Relaxed surfaces of ZrSnO4 (Cmmm)

Miller indices refer to the conventional cell with roughly a = 6.9 Å, b = 7.0 Å, c = 3.3 Å. A slab's termination, or an adsorbate's site, needn't be the most stable one. Unless it was free, the lattice is the bulk crystal's, which may come from another functional.

A (100) slab (20 O, 5 Sn and 5 Zr atoms), relaxed in r2SCAN:
30
Lattice="3.2181 0 0 0 6.8655 0 0 0 31.2694" pbc="T T F"
O 1.609 0 7.518
Zr 0 0 8.65
O 0 2.176 8.652
O 0 4.69 8.652
Sn 1.609 3.433 8.935
O 1.609 0 10.159
O 1.609 3.433 10.916
Sn 1.609 0 12.179
O 0 1.341 12.245
O 0 5.524 12.245
Zr 0 3.433 12.297
O 1.609 3.433 13.584
O 1.609 0 14.286
Zr 0 0 15.635
O 0 2.12 15.635
Sn 1.609 3.433 15.635
O 0 4.746 15.635
O 1.609 0 16.984
O 1.609 3.433 17.686
O 0 1.341 19.024
Zr 0 3.433 18.973
O 0 5.524 19.024
Sn 1.609 0 19.091
O 1.609 3.433 20.353
O 1.609 0 21.11
Sn 1.609 3.433 22.334
Zr 0 0 22.62
O 0 2.176 22.618
O 0 4.69 22.618
O 1.609 0 23.751

A (110) slab (12 O, 3 Sn and 3 Zr atoms), relaxed in r2SCAN with the first 8 atoms held:
18
Lattice="3.2181 0 0 0 4.8311 0 0 0 28.9561" pbc="T T F"
O 1.609 3.891 11.794
O 0 1.5 12.331
Sn 1.609 2.439 13.26
O 0 3.378 14.19
O 1.609 0.987 14.727
Zr 0 0.047 15.676
O 1.609 3.938 16.625
O 0 1.548 17.162
O 0 1.716 7.372
Sn 1.609 2.322 8.401
O 0 3.434 9.288
O 1.609 0.968 9.917
Zr 0 4.824 10.845
Sn 1.609 2.48 18.087
O 0 3.5 18.98
O 1.609 1.205 19.628
Zr 0 0.004 20.481
O 1.609 4.274 21.488

A (010) slab (20 O, 5 Sn and 5 Zr atoms), relaxed in r2SCAN:
30
Lattice="3.2181 0 0 0 6.7987 0 0 0 31.3733" pbc="T T F"
O 0 0 7.454
Sn 1.609 0 8.612
O 1.609 2.123 8.725
O 1.609 4.676 8.725
Zr 0 3.399 8.98
O 0 0 10.118
O 0 3.399 10.959
Zr 0 0 12.164
O 1.609 1.357 12.237
O 1.609 5.441 12.237
Sn 1.609 3.399 12.322
O 0 3.399 13.585
O 0 0 14.35
Sn 1.609 0 15.687
O 1.609 2.075 15.687
Zr 0 3.399 15.687
O 1.609 4.723 15.687
O 0 0 17.024
O 0 3.399 17.789
O 1.609 1.357 19.136
Sn 1.609 3.399 19.051
O 1.609 5.441 19.136
Zr 0 0 19.209
O 0 3.399 20.414
O 0 0 21.256
Zr 0 3.399 22.394
O 1.609 2.123 22.649
O 1.609 4.676 22.649
Sn 1.609 0 22.761
O 0 0 23.919

A (310) slab (20 O, 5 Sn and 5 Zr atoms), relaxed in r2SCAN with the first 12 atoms held:
30
Lattice="3.2181 0 0 0 10.8448 0 0 0 26.3669" pbc="T T F"
O 0 8.525 11.583
O 1.609 2.613 11.804
Sn 1.609 9.779 11.997
O 1.609 6.101 12.189
O 0 0.189 12.411
Zr 0 2.194 13.073
O 0 4.199 13.735
O 1.609 9.133 13.956
Sn 1.609 5.454 14.149
O 1.609 1.775 14.341
O 0 6.709 14.563
Zr 0 8.714 15.225
O 1.609 0.013 7.553
Zr 0 0.05 8.701
O 0 2.076 9.206
O 1.609 6.896 9.679
Sn 1.609 3.256 9.921
O 0 4.474 10.011
O 1.609 10.442 10.07
Zr 0 6.616 10.819
O 0 10.743 16.008
O 1.609 4.787 16.06
Sn 1.609 1.207 16.274
O 1.609 8.389 16.503
O 0 2.277 16.897
Zr 0 4.468 17.537
O 0 6.483 18.178
Sn 1.609 7.832 18.477
O 1.609 4.008 18.574
O 0 8.876 19.096
